Relaxed structures from a DFT study of the CsCl-type NiAl(110) / one sheet of h-BN / CsCl-type NiAl(110) junction

They can include metastable forms and reference structures, such as a clean host or a free molecule. Learned potentials proposed many of the starting structures, and made any amorphous part.

The stack (Al90B20N20Ni90), relaxed in r2SCAN+rVV10 under constraints:
220
Lattice="8.6176 0 0 0 12.3135 0 0 0 37" pbc="T T F"
Al 4.309 0 6.5
Ni 6.703 0.684 6.5
Al 0.479 1.368 6.5
Ni 2.873 2.052 6.5
Al 5.266 2.736 6.5
Ni 7.66 3.42 6.5
Al 1.436 4.104 6.5
Ni 3.83 4.789 6.5
Al 6.224 5.473 6.5
Ni 0 6.157 6.5
Al 2.394 6.841 6.5
Ni 4.788 7.525 6.5
Al 7.181 8.209 6.5
Ni 0.958 8.893 6.5
Al 3.351 9.577 6.5
Ni 5.745 10.261 6.5
Al 8.139 10.945 6.5
Ni 1.915 11.629 6.5
Ni 0 0 8.505
Al 2.394 0.684 8.505
Ni 4.788 1.368 8.505
Al 7.181 2.052 8.505
Ni 0.958 2.736 8.505
Al 3.351 3.42 8.505
Ni 5.745 4.104 8.505
Al 8.139 4.789 8.505
Ni 1.915 5.473 8.505
Al 4.309 6.157 8.505
Ni 6.703 6.841 8.505
Al 0.479 7.525 8.505
Ni 2.873 8.209 8.505
Al 5.266 8.893 8.505
Ni 7.66 9.577 8.505
Al 1.436 10.261 8.505
Ni 3.83 10.945 8.505
Al 6.224 11.629 8.505
Al 4.308 0 10.504
Ni 6.702 0.684 10.516
Al 0.478 1.368 10.504
Ni 2.872 2.052 10.515
Al 5.266 2.737 10.503
Ni 7.659 3.421 10.516
Al 1.436 4.105 10.503
Ni 3.83 4.789 10.516
Al 6.223 5.473 10.505
Ni 8.617 6.157 10.516
Al 2.393 6.841 10.503
Ni 4.787 7.525 10.516
Al 7.181 8.209 10.503
Ni 0.957 8.894 10.515
Al 3.351 9.577 10.503
Ni 5.745 10.262 10.516
Al 8.138 10.946 10.504
Ni 1.914 11.63 10.516
Ni 8.616 0.001 12.49
Al 2.393 0.684 12.527
Ni 4.787 1.369 12.49
Al 7.18 2.054 12.526
Ni 0.956 2.737 12.49
Al 3.349 3.42 12.526
Ni 5.742 4.103 12.491
Al 8.137 4.789 12.528
Ni 1.913 5.473 12.489
Al 4.308 6.157 12.528
Ni 6.702 6.843 12.491
Al 0.478 7.527 12.526
Ni 2.871 8.209 12.49
Al 5.265 8.892 12.526
Ni 7.658 9.577 12.49
Al 1.434 10.262 12.526
Ni 3.828 10.945 12.49
Al 6.222 11.63 12.528
Ni 6.706 0.687 14.423
Ni 2.872 2.053 14.425
Ni 7.655 3.421 14.427
Ni 3.828 4.784 14.423
Ni -0.001 6.162 14.422
Ni 4.79 7.525 14.428
Ni 0.956 8.895 14.425
Ni 5.739 10.258 14.423
Ni 1.913 11.63 14.425
Al 4.31 0 14.581
Al 0.479 1.372 14.583
Al 5.264 2.732 14.591
Al 1.432 4.107 14.583
Al 6.223 5.473 14.58
Al 2.394 6.839 14.581
Al 7.182 8.213 14.591
Al 3.348 9.575 14.582
Al 8.134 10.946 14.584
B 0.126 1.126 18.114
N 3.003 1.125 18.109
B 4.435 1.127 18.089
N 7.31 1.126 18.094
N 0.848 2.356 18.106
B 2.281 2.356 18.114
N 5.157 2.358 18.054
B 6.59 2.358 18.071
B 0.127 3.588 18.098
N 3.002 3.588 18.142
B 4.435 3.59 18.092
N 7.312 3.589 18.089
N 0.849 4.819 18.099
B 2.281 4.82 18.128
N 5.157 4.82 18.07
B 6.589 4.82 18.078
B 0.127 6.051 18.092
N 3.003 6.052 18.121
B 4.436 6.052 18.081
N 7.311 6.051 18.076
N 0.847 7.282 18.129
B 2.281 7.284 18.128
N 5.157 7.283 18.069
B 6.589 7.282 18.069
B 0.127 8.514 18.104
N 3.003 8.514 18.101
B 4.436 8.514 18.075
N 7.312 8.514 18.052
N 0.848 9.746 18.148
B 2.281 9.745 18.122
N 5.157 9.745 18.08
B 6.59 9.746 18.063
B 0.127 10.977 18.115
N 3.003 10.976 18.103
B 4.435 10.976 18.09
N 7.312 10.977 18.065
N 0.848 12.209 18.122
B 2.282 12.207 18.105
N 5.156 12.208 18.077
B 6.59 12.208 18.07
Al 1.919 0.387 21.615
Al 6.71 1.752 21.612
Al 2.879 3.127 21.604
Al 7.663 4.487 21.612
Al 3.832 5.859 21.613
Al 0.008 7.227 21.611
Al 4.794 8.597 21.613
Al 0.961 9.96 21.603
Al 5.748 11.332 21.613
Ni 4.314 1.074 21.771
Ni 0.488 2.439 21.768
Ni 5.271 3.806 21.77
Ni 1.436 5.173 21.771
Ni 6.229 6.542 21.77
Ni 2.403 7.914 21.773
Ni 7.186 9.278 21.769
Ni 3.352 10.648 21.768
Ni 8.143 12.011 21.772
Ni 6.229 0.386 23.706
Al 0.005 1.07 23.667
Ni 2.4 1.756 23.704
Al 4.793 2.439 23.669
Ni 7.186 3.122 23.705
Al 0.962 3.806 23.669
Ni 3.355 4.49 23.705
Al 5.749 5.175 23.668
Ni 8.144 5.858 23.705
Al 1.92 6.543 23.668
Ni 4.314 7.227 23.705
Al 6.708 7.911 23.668
Ni 0.484 8.596 23.704
Al 2.878 9.281 23.669
Ni 5.271 9.963 23.705
Al 7.664 10.646 23.669
Ni 1.44 11.33 23.704
Al 3.834 12.016 23.667
Al 1.919 0.386 25.69
Ni 4.313 1.07 25.68
Al 6.707 1.754 25.692
Ni 0.483 2.438 25.679
Al 2.877 3.122 25.692
Ni 5.27 3.807 25.68
Al 7.664 4.491 25.691
Ni 1.441 5.175 25.679
Al 3.834 5.859 25.691
Ni 6.228 6.543 25.679
Al 0.004 7.227 25.691
Ni 2.398 7.911 25.679
Al 4.792 8.595 25.692
Ni 7.186 9.279 25.68
Al 0.962 9.963 25.692
Ni 3.356 10.648 25.679
Al 5.749 11.331 25.692
Ni 8.143 12.016 25.679
Ni 6.227 0.386 27.69
Al 0.004 1.07 27.69
Ni 2.397 1.755 27.69
Al 4.791 2.439 27.69
Ni 7.185 3.123 27.69
Al 0.961 3.807 27.69
Ni 3.355 4.491 27.69
Al 5.749 5.175 27.69
Ni 8.142 5.859 27.69
Al 1.919 6.543 27.69
Ni 4.312 7.227 27.69
Al 6.706 7.911 27.69
Ni 0.482 8.595 27.69
Al 2.876 9.279 27.69
Ni 5.27 9.963 27.69
Al 7.664 10.648 27.69
Ni 1.44 11.332 27.69
Al 3.834 12.016 27.69
Al 1.919 0.386 29.695
Ni 4.312 1.07 29.695
Al 6.706 1.755 29.695
Ni 0.482 2.439 29.695
Al 2.876 3.123 29.695
Ni 5.27 3.807 29.695
Al 7.664 4.491 29.695
Ni 1.44 5.175 29.695
Al 3.834 5.859 29.695
Ni 6.227 6.543 29.695
Al 0.004 7.227 29.695
Ni 2.397 7.911 29.695
Al 4.791 8.595 29.695
Ni 7.185 9.279 29.695
Al 0.961 9.963 29.695
Ni 3.355 10.648 29.695
Al 5.749 11.332 29.695
Ni 8.142 12.016 29.695

The stack (Al90B20N20Ni90), relaxed in r2SCAN+rVV10 under constraints:
220
Lattice="8.6176 0 0 0 12.3135 0 0 0 37" pbc="T T F"
Al 4.309 0 6.5
Ni 6.703 0.684 6.5
Al 0.479 1.368 6.5
Ni 2.873 2.052 6.5
Al 5.266 2.736 6.5
Ni 7.66 3.42 6.5
Al 1.436 4.104 6.5
Ni 3.83 4.789 6.5
Al 6.224 5.473 6.5
Ni 0 6.157 6.5
Al 2.394 6.841 6.5
Ni 4.788 7.525 6.5
Al 7.181 8.209 6.5
Ni 0.958 8.893 6.5
Al 3.351 9.577 6.5
Ni 5.745 10.261 6.5
Al 8.139 10.945 6.5
Ni 1.915 11.629 6.5
Ni 0 0 8.505
Al 2.394 0.684 8.505
Ni 4.788 1.368 8.505
Al 7.181 2.052 8.505
Ni 0.958 2.736 8.505
Al 3.351 3.42 8.505
Ni 5.745 4.104 8.505
Al 8.139 4.789 8.505
Ni 1.915 5.473 8.505
Al 4.309 6.157 8.505
Ni 6.703 6.841 8.505
Al 0.479 7.525 8.505
Ni 2.873 8.209 8.505
Al 5.266 8.893 8.505
Ni 7.66 9.577 8.505
Al 1.436 10.261 8.505
Ni 3.83 10.945 8.505
Al 6.224 11.629 8.505
Al 4.308 0 10.504
Ni 6.702 0.684 10.515
Al 0.478 1.368 10.503
Ni 2.872 2.052 10.516
Al 5.266 2.737 10.503
Ni 7.659 3.421 10.515
Al 1.436 4.105 10.504
Ni 3.829 4.789 10.516
Al 6.223 5.473 10.504
Ni -0.001 6.157 10.516
Al 2.393 6.841 10.504
Ni 4.786 7.525 10.515
Al 7.181 8.209 10.503
Ni 0.957 8.893 10.515
Al 3.35 9.577 10.503
Ni 5.744 10.262 10.515
Al 8.138 10.946 10.504
Ni 1.915 11.63 10.516
Ni -0.001 0.001 12.49
Al 2.393 0.685 12.528
Ni 4.787 1.37 12.49
Al 7.18 2.052 12.526
Ni 0.956 2.736 12.491
Al 3.35 3.421 12.527
Ni 5.743 4.105 12.49
Al 8.137 4.788 12.527
Ni 1.913 5.473 12.491
Al 4.307 6.158 12.528
Ni 6.701 6.842 12.489
Al 0.478 7.525 12.527
Ni 2.872 8.21 12.491
Al 5.265 8.895 12.526
Ni 7.658 9.577 12.49
Al 1.434 10.26 12.526
Ni 3.827 10.945 12.491
Al 6.222 11.63 12.527
Ni 6.703 0.687 14.424
Ni 2.875 2.055 14.427
Ni 7.657 3.418 14.424
Ni 3.824 4.789 14.425
Ni 0 6.155 14.424
Ni 4.789 7.53 14.424
Ni 0.956 8.891 14.427
Ni 5.74 10.262 14.425
Ni 1.912 11.627 14.422
Al 4.306 0.001 14.58
Al 0.481 1.367 14.586
Al 5.265 2.741 14.586
Al 1.433 4.101 14.587
Al 6.221 5.474 14.58
Al 2.395 6.842 14.585
Al 7.182 8.209 14.582
Al 3.348 9.578 14.593
Al 8.136 10.945 14.58
N 1.017 1.055 18.075
B 3.894 1.053 18.101
N 5.327 1.053 18.099
B 8.201 1.055 18.108
B 1.739 2.287 18.083
N 3.171 2.284 18.106
B 6.049 2.284 18.105
N 7.481 2.287 18.12
N 1.018 3.519 18.077
B 3.894 3.515 18.107
N 5.326 3.515 18.09
B 8.202 3.518 18.093
B 1.739 4.75 18.112
N 3.173 4.747 18.131
B 6.047 4.747 18.106
N 7.48 4.749 18.1
N 1.017 5.981 18.104
B 3.895 5.979 18.107
N 5.327 5.978 18.103
B 8.202 5.98 18.086
B 1.738 7.211 18.12
N 3.172 7.21 18.102
B 6.047 7.21 18.1
N 7.481 7.212 18.085
N 1.017 8.444 18.133
B 3.894 8.441 18.093
N 5.326 8.441 18.104
B 8.202 8.443 18.104
B 1.739 9.674 18.11
N 3.172 9.673 18.078
B 6.048 9.672 18.094
N 7.481 9.674 18.093
N 1.018 10.907 18.124
B 3.893 10.905 18.096
N 5.326 10.903 18.103
B 8.202 10.906 18.119
B 1.74 12.137 18.087
N 3.173 12.136 18.09
B 6.048 12.135 18.097
N 7.481 12.136 18.109
Al 6.268 0.533 21.625
Al 2.441 1.901 21.619
Al 7.228 3.267 21.621
Al 3.394 4.637 21.613
Al 8.183 6.003 21.625
Al 4.354 7.374 21.624
Al 0.528 8.739 21.618
Al 5.311 10.112 21.619
Al 1.479 11.473 21.617
Ni 0.048 1.214 21.781
Ni 4.836 2.589 21.781
Ni 1.003 3.95 21.778
Ni 5.787 5.32 21.779
Ni 1.959 6.687 21.783
Ni 6.75 8.059 21.78
Ni 2.921 9.427 21.778
Ni 7.704 10.79 21.781
Ni 3.871 12.161 21.779
Ni 1.96 0.531 23.713
Al 4.354 1.216 23.677
Ni 6.748 1.9 23.716
Al 0.525 2.584 23.678
Ni 2.919 3.269 23.713
Al 5.311 3.953 23.679
Ni 7.705 4.635 23.715
Al 1.481 5.319 23.678
Ni 3.874 6.003 23.714
Al 6.269 6.688 23.677
Ni 0.046 7.373 23.715
Al 2.44 8.057 23.678
Ni 4.833 8.742 23.715
Al 7.227 9.424 23.679
Ni 1.003 10.108 23.714
Al 3.396 10.793 23.678
Ni 5.79 11.477 23.715
Al 8.184 12.16 23.678
Al 6.268 0.532 25.701
Ni 0.045 1.216 25.689
Al 2.438 1.9 25.701
Ni 4.832 2.584 25.69
Al 7.226 3.268 25.702
Ni 1.002 3.952 25.69
Al 3.396 4.636 25.701
Ni 5.79 5.321 25.69
Al 8.184 6.005 25.701
Ni 1.96 6.689 25.689
Al 4.353 7.373 25.701
Ni 6.747 8.056 25.69
Al 0.524 8.741 25.702
Ni 2.917 9.425 25.69
Al 5.311 10.109 25.702
Ni 7.705 10.793 25.69
Al 1.481 11.477 25.701
Ni 3.875 12.162 25.689
Ni 1.959 0.532 27.7
Al 4.353 1.216 27.7
Ni 6.747 1.9 27.7
Al 0.523 2.584 27.7
Ni 2.916 3.269 27.7
Al 5.31 3.953 27.7
Ni 7.704 4.637 27.7
Al 1.48 5.321 27.7
Ni 3.874 6.005 27.7
Al 6.268 6.689 27.7
Ni 0.044 7.373 27.7
Al 2.438 8.057 27.7
Ni 4.832 8.741 27.7
Al 7.225 9.425 27.7
Ni 1.001 10.109 27.7
Al 3.395 10.793 27.7
Ni 5.789 11.477 27.7
Al 8.183 12.162 27.7
Al 6.268 0.532 29.705
Ni 0.044 1.216 29.705
Al 2.438 1.9 29.705
Ni 4.832 2.584 29.705
Al 7.225 3.269 29.705
Ni 1.001 3.953 29.705
Al 3.395 4.637 29.705
Ni 5.789 5.321 29.705
Al 8.183 6.005 29.705
Ni 1.959 6.689 29.705
Al 4.353 7.373 29.705
Ni 6.747 8.057 29.705
Al 0.523 8.741 29.705
Ni 2.916 9.425 29.705
Al 5.31 10.109 29.705
Ni 7.704 10.793 29.705
Al 1.48 11.477 29.705
Ni 3.874 12.162 29.705

The stack (Al90B20N20Ni90), relaxed in r2SCAN+rVV10 under constraints:
220
Lattice="8.6176 0 0 0 12.3135 0 0 0 37" pbc="T T F"
Al 1.965 0.42 6.5
Ni 4.359 1.104 6.5
Al 6.753 1.788 6.5
Ni 0.529 2.473 6.5
Al 2.923 3.157 6.5
Ni 5.316 3.841 6.5
Al 7.71 4.525 6.5
Ni 1.486 5.209 6.5
Al 3.88 5.893 6.5
Ni 6.274 6.577 6.5
Al 0.05 7.261 6.5
Ni 2.444 7.945 6.5
Al 4.838 8.629 6.5
Ni 7.231 9.313 6.5
Al 1.008 9.997 6.5
Ni 3.401 10.682 6.5
Al 5.795 11.366 6.5
Ni 8.189 12.05 6.5
Ni 6.274 0.42 8.505
Al 0.05 1.104 8.505
Ni 2.444 1.788 8.505
Al 4.838 2.473 8.505
Ni 7.231 3.157 8.505
Al 1.008 3.841 8.505
Ni 3.401 4.525 8.505
Al 5.795 5.209 8.505
Ni 8.189 5.893 8.505
Al 1.965 6.577 8.505
Ni 4.359 7.261 8.505
Al 6.753 7.945 8.505
Ni 0.529 8.629 8.505
Al 2.923 9.313 8.505
Ni 5.316 9.997 8.505
Al 7.71 10.682 8.505
Ni 1.486 11.366 8.505
Al 3.88 12.05 8.505
Al 1.966 0.42 10.504
Ni 4.359 1.104 10.515
Al 6.753 1.788 10.503
Ni 0.53 2.472 10.515
Al 2.923 3.156 10.504
Ni 5.317 3.841 10.516
Al 7.711 4.524 10.504
Ni 1.487 5.208 10.516
Al 3.881 5.893 10.504
Ni 6.274 6.576 10.515
Al 0.051 7.261 10.503
Ni 2.445 7.945 10.516
Al 4.838 8.629 10.503
Ni 7.232 9.313 10.515
Al 1.008 9.997 10.504
Ni 3.402 10.681 10.516
Al 5.796 11.365 10.504
Ni 8.19 12.049 10.516
Ni 6.276 0.42 12.49
Al 0.052 1.103 12.526
Ni 2.445 1.788 12.491
Al 4.839 2.473 12.527
Ni 7.233 3.156 12.49
Al 1.008 3.839 12.527
Ni 3.402 4.523 12.491
Al 5.797 5.208 12.528
Ni 8.191 5.893 12.49
Al 1.967 6.577 12.528
Ni 4.361 7.262 12.491
Al 6.754 7.944 12.526
Ni 0.53 8.627 12.491
Al 2.923 9.312 12.528
Ni 5.317 9.996 12.49
Al 7.711 10.681 12.527
Ni 1.489 11.365 12.491
Al 3.882 12.05 12.528
Ni 4.363 1.107 14.426
Ni 0.528 2.468 14.425
Ni 5.314 3.84 14.427
Ni 1.49 5.207 14.422
Ni 6.277 6.579 14.425
Ni 2.446 7.944 14.429
Ni 7.231 9.31 14.424
Ni 3.4 10.682 14.424
Ni 8.194 12.048 14.426
Al 1.97 0.421 14.588
Al 6.754 1.787 14.583
Al 2.92 3.154 14.588
Al 7.712 4.524 14.581
Al 3.883 5.894 14.581
Al 0.053 7.257 14.588
Al 4.838 8.632 14.587
Al 1.007 9.994 14.581
Al 5.797 11.365 14.581
B 1.026 0.587 18.096
N 2.46 0.586 18.075
B 5.335 0.588 18.113
N 6.769 0.586 18.127
N 0.307 1.818 18.107
B 3.184 1.817 18.079
N 4.615 1.818 18.106
B 7.493 1.817 18.136
B 1.026 3.049 18.085
N 2.462 3.049 18.062
B 5.335 3.049 18.125
N 0.306 4.281 18.098
B 3.184 4.282 18.077
N 4.616 4.281 18.106
B 7.492 4.28 18.136
B 1.028 5.511 18.076
N 2.461 5.511 18.074
B 5.338 5.511 18.131
N 6.771 5.511 18.144
N 0.306 6.744 18.072
B 3.18 6.744 18.087
N 4.614 6.742 18.124
B 7.49 6.744 18.115
B 1.03 7.975 18.078
N 2.461 7.975 18.074
B 5.339 7.973 18.134
N 6.77 7.975 18.131
N 0.306 9.206 18.099
B 3.18 9.206 18.092
N 4.616 9.205 18.12
B 7.489 9.206 18.114
B 1.029 10.437 18.099
N 2.461 10.438 18.086
B 5.338 10.438 18.12
N 6.77 10.438 18.12
N 0.307 11.668 18.115
B 3.183 11.668 18.092
N 4.616 11.668 18.108
B 7.491 11.668 18.121
N 6.77 3.048 18.159
Al 5.772 0.157 21.63
Al 1.942 1.525 21.629
Al 6.728 2.896 21.619
Al 2.896 4.261 21.629
Al 7.683 5.63 21.629
Al 3.858 6.997 21.627
Al 0.027 8.37 21.627
Al 4.811 9.73 21.624
Al 0.981 11.105 21.629
Ni 8.166 0.846 21.788
Ni 4.337 2.208 21.783
Ni 0.503 3.579 21.785
Ni 5.288 4.943 21.788
Ni 1.462 6.316 21.785
Ni 6.254 7.684 21.785
Ni 2.419 9.05 21.786
Ni 7.203 10.418 21.784
Ni 3.377 11.784 21.787
Ni 1.461 0.158 23.722
Al 3.856 0.842 23.683
Ni 6.25 1.527 23.72
Al 0.026 2.211 23.685
Ni 2.419 2.894 23.721
Al 4.812 3.576 23.684
Ni 7.206 4.261 23.72
Al 0.982 4.946 23.684
Ni 3.377 5.63 23.721
Al 5.771 6.315 23.683
Ni 8.164 6.999 23.721
Al 1.941 7.682 23.684
Ni 4.334 8.366 23.721
Al 6.728 9.051 23.684
Ni 0.504 9.735 23.721
Al 2.897 10.418 23.685
Ni 5.291 11.102 23.72
Al 7.685 11.787 23.683
Al 5.771 0.157 25.706
Ni 8.164 0.841 25.696
Al 1.941 1.525 25.708
Ni 4.334 2.209 25.696
Al 6.728 2.894 25.708
Ni 0.504 3.578 25.696
Al 2.898 4.262 25.708
Ni 5.292 4.946 25.695
Al 7.686 5.63 25.707
Ni 1.462 6.314 25.695
Al 3.856 6.998 25.707
Ni 6.249 7.682 25.695
Al 0.026 8.366 25.708
Ni 2.419 9.05 25.696
Al 4.813 9.734 25.708
Ni 7.207 10.419 25.695
Al 0.983 11.103 25.708
Ni 3.377 11.787 25.695
Ni 1.462 0.157 27.706
Al 3.856 0.841 27.706
Ni 6.25 1.525 27.706
Al 0.026 2.209 27.706
Ni 2.42 2.893 27.706
Al 4.813 3.577 27.706
Ni 7.207 4.262 27.706
Al 0.983 4.946 27.706
Ni 3.377 5.63 27.706
Al 5.771 6.314 27.706
Ni 8.165 6.998 27.706
Al 1.941 7.682 27.706
Ni 4.335 8.366 27.706
Al 6.728 9.05 27.706
Ni 0.505 9.734 27.706
Al 2.898 10.418 27.706
Ni 5.292 11.102 27.706
Al 7.686 11.786 27.706
Al 5.771 0.157 29.711
Ni 8.165 0.841 29.711
Al 1.941 1.525 29.711
Ni 4.335 2.209 29.711
Al 6.728 2.893 29.711
Ni 0.505 3.577 29.711
Al 2.898 4.262 29.711
Ni 5.292 4.946 29.711
Al 7.686 5.63 29.711
Ni 1.462 6.314 29.711
Al 3.856 6.998 29.711
Ni 6.25 7.682 29.711
Al 0.026 8.366 29.711
Ni 2.42 9.05 29.711
Al 4.813 9.734 29.711
Ni 7.207 10.418 29.711
Al 0.983 11.102 29.711
Ni 3.377 11.786 29.711

The stack (Al89B20N20Ni89), relaxed in r2SCAN+rVV10 under constraints:
218
Lattice="8.6176 0 0 0 12.3135 0 0 0 37" pbc="T T F"
Al 4.309 0 6.5
Ni 6.703 0.684 6.5
Al 0.479 1.368 6.5
Ni 2.873 2.052 6.5
Al 5.266 2.736 6.5
Ni 7.66 3.42 6.5
Al 1.436 4.104 6.5
Ni 3.83 4.789 6.5
Al 6.224 5.473 6.5
Ni 0 6.157 6.5
Al 2.394 6.841 6.5
Ni 4.788 7.525 6.5
Al 7.181 8.209 6.5
Ni 0.958 8.893 6.5
Al 3.351 9.577 6.5
Ni 5.745 10.261 6.5
Al 8.139 10.945 6.5
Ni 1.915 11.629 6.5
Ni 0 0 8.505
Al 2.394 0.684 8.505
Ni 4.788 1.368 8.505
Al 7.181 2.052 8.505
Ni 0.958 2.736 8.505
Al 3.351 3.42 8.505
Ni 5.745 4.104 8.505
Al 8.139 4.789 8.505
Ni 1.915 5.473 8.505
Al 4.309 6.157 8.505
Ni 6.703 6.841 8.505
Al 0.479 7.525 8.505
Ni 2.873 8.209 8.505
Al 5.266 8.893 8.505
Ni 7.66 9.577 8.505
Al 1.436 10.261 8.505
Ni 3.83 10.945 8.505
Al 6.224 11.629 8.505
Ni 6.701 0.682 10.516
Al 0.477 1.366 10.503
Ni 2.871 2.051 10.515
Al 5.265 2.735 10.503
Ni 7.659 3.42 10.515
Al 1.436 4.105 10.504
Ni 3.83 4.789 10.516
Al 6.224 5.474 10.503
Ni 0.001 6.159 10.515
Al 2.395 6.843 10.504
Ni 4.789 7.528 10.515
Al 7.182 8.211 10.504
Ni 0.958 8.895 10.516
Al 3.351 9.578 10.505
Ni 5.744 10.262 10.517
Al 8.138 10.945 10.504
Ni 1.913 11.627 10.515
Al 4.307 12.312 10.504
Al 2.391 0.68 12.526
Ni 4.784 1.364 12.491
Al 7.178 2.05 12.525
Ni 0.955 2.733 12.486
Al 3.35 3.419 12.525
Ni 5.743 4.105 12.486
Al 8.139 4.79 12.524
Ni 1.917 5.477 12.488
Al 4.31 6.162 12.524
Ni 6.704 6.846 12.488
Al 0.479 7.528 12.528
Ni 2.872 8.212 12.494
Al 5.266 8.896 12.53
Ni 7.66 9.579 12.494
Al 1.435 10.261 12.531
Ni 3.829 10.945 12.495
Al 6.222 11.629 12.53
Ni 8.615 12.31 12.492
Ni 6.7 0.686 14.428
Ni 2.866 2.046 14.42
Ni 7.657 3.42 14.419
Ni 3.834 4.794 14.416
Ni 0.002 6.156 14.423
Ni 4.785 7.529 14.428
Ni 0.956 8.892 14.432
Ni 5.745 10.264 14.431
Ni 1.915 11.629 14.432
Al 4.308 0 14.596
Al 0.475 1.366 14.58
Al 5.26 2.737 14.576
Al 1.439 4.103 14.57
Al 6.225 5.477 14.57
Al 2.393 6.841 14.593
Al 7.18 8.211 14.587
Al 3.349 9.579 14.593
Al 8.139 10.946 14.592
N 0.212 2.812 18.021
B 1.645 2.812 18.021
N 4.522 2.813 17.978
B 5.955 2.814 18.031
N 2.366 4.046 17.97
B 3.8 4.046 17.966
N 6.675 4.046 18.011
B 8.109 4.045 18.006
N 0.212 5.277 18.027
B 1.645 5.279 18.008
N 4.52 5.279 18
B 5.954 5.278 18.025
N 2.366 6.513 18.018
B 3.8 6.512 18.031
N 4.52 0.35 18.12
B 5.954 0.352 18.145
N 2.367 1.581 18.076
B 3.799 1.582 18.055
N 6.676 1.584 18.107
B 8.11 1.582 18.098
N 6.676 6.51 18.054
B 8.109 6.508 18.082
N 4.522 7.741 18.111
B 5.955 7.74 18.112
N 0.212 0.351 18.174
B 1.646 0.352 18.176
N 0.213 7.737 18.193
B 1.646 7.739 18.163
B 3.8 8.969 18.215
N 6.677 8.971 18.178
B 8.109 8.971 18.239
B 5.955 10.202 18.212
B 3.799 11.435 18.228
N 6.675 11.436 18.23
N 2.367 8.969 18.266
N 0.211 10.202 18.313
B 1.645 10.202 18.304
N 4.522 10.202 18.254
N 2.367 11.436 18.283
B 8.11 11.435 18.252
Al 7.089 1.98 21.509
Al 3.248 3.332 21.525
Al 8.036 4.689 21.525
Al 4.216 5.992 21.508
Al 0.338 7.396 21.538
Al 2.319 0.676 21.594
Al 5.135 8.686 21.576
Al 6.179 11.576 21.583
Ni 8.566 0.074 21.704
Ni 4.728 1.369 21.705
Ni 0.853 2.679 21.694
Ni 5.654 4.003 21.702
Ni 1.8 5.343 21.695
Ni 6.592 6.682 21.695
Ni 2.759 7.871 21.704
Ni 7.4 9.377 21.681
Al 3.207 9.52 23.415
Ni 0.858 8.813 23.529
Al 8.059 10.839 23.495
Al 4.19 12.174 23.474
Ni 6.585 0.599 23.63
Al 0.368 1.302 23.615
Al 5.165 2.65 23.617
Ni 7.547 3.331 23.627
Al 1.333 3.998 23.605
Ni 3.724 4.688 23.632
Al 6.107 5.379 23.607
Ni 8.502 6.031 23.638
Al 2.263 6.711 23.621
Ni 4.652 7.417 23.633
Al 7.071 8.083 23.601
Ni 5.634 10.149 23.597
Ni 1.787 11.563 23.597
Ni 2.786 1.964 23.653
Ni 3.71 10.833 25.516
Al 2.28 0.567 25.591
Ni 4.662 1.242 25.577
Al 7.064 1.951 25.609
Ni 0.846 2.634 25.607
Al 3.246 3.322 25.616
Ni 5.635 4.013 25.598
Al 8.028 4.686 25.611
Ni 1.799 5.37 25.606
Al 4.196 6.063 25.611
Ni 6.606 6.743 25.608
Al 0.38 7.448 25.579
Ni 2.775 8.139 25.555
Al 5.156 8.799 25.587
Ni 7.561 9.489 25.569
Al 1.327 10.158 25.564
Al 6.105 11.52 25.579
Ni 8.491 12.198 25.576
Ni 6.593 0.584 27.592
Al 0.369 1.268 27.592
Ni 2.763 1.952 27.592
Al 5.157 2.636 27.592
Ni 7.551 3.32 27.592
Al 1.327 4.004 27.592
Ni 3.721 4.688 27.592
Al 6.114 5.372 27.592
Ni 8.508 6.056 27.592
Al 2.284 6.74 27.592
Ni 4.678 7.424 27.592
Al 7.072 8.108 27.592
Ni 0.848 8.792 27.592
Al 3.242 9.477 27.592
Ni 5.636 10.161 27.592
Al 8.029 10.845 27.592
Ni 1.806 11.529 27.592
Al 4.199 12.213 27.592
Al 2.284 0.584 29.597
Ni 4.678 1.268 29.597
Al 7.072 1.952 29.597
Ni 0.848 2.636 29.597
Al 3.242 3.32 29.597
Ni 5.636 4.004 29.597
Al 8.029 4.688 29.597
Ni 1.806 5.372 29.597
Al 4.199 6.056 29.597
Ni 6.593 6.74 29.597
Al 0.369 7.424 29.597
Ni 2.763 8.108 29.597
Al 5.157 8.792 29.597
Ni 7.551 9.477 29.597
Al 1.327 10.161 29.597
Ni 3.721 10.845 29.597
Al 6.114 11.529 29.597
Ni 8.508 12.213 29.597
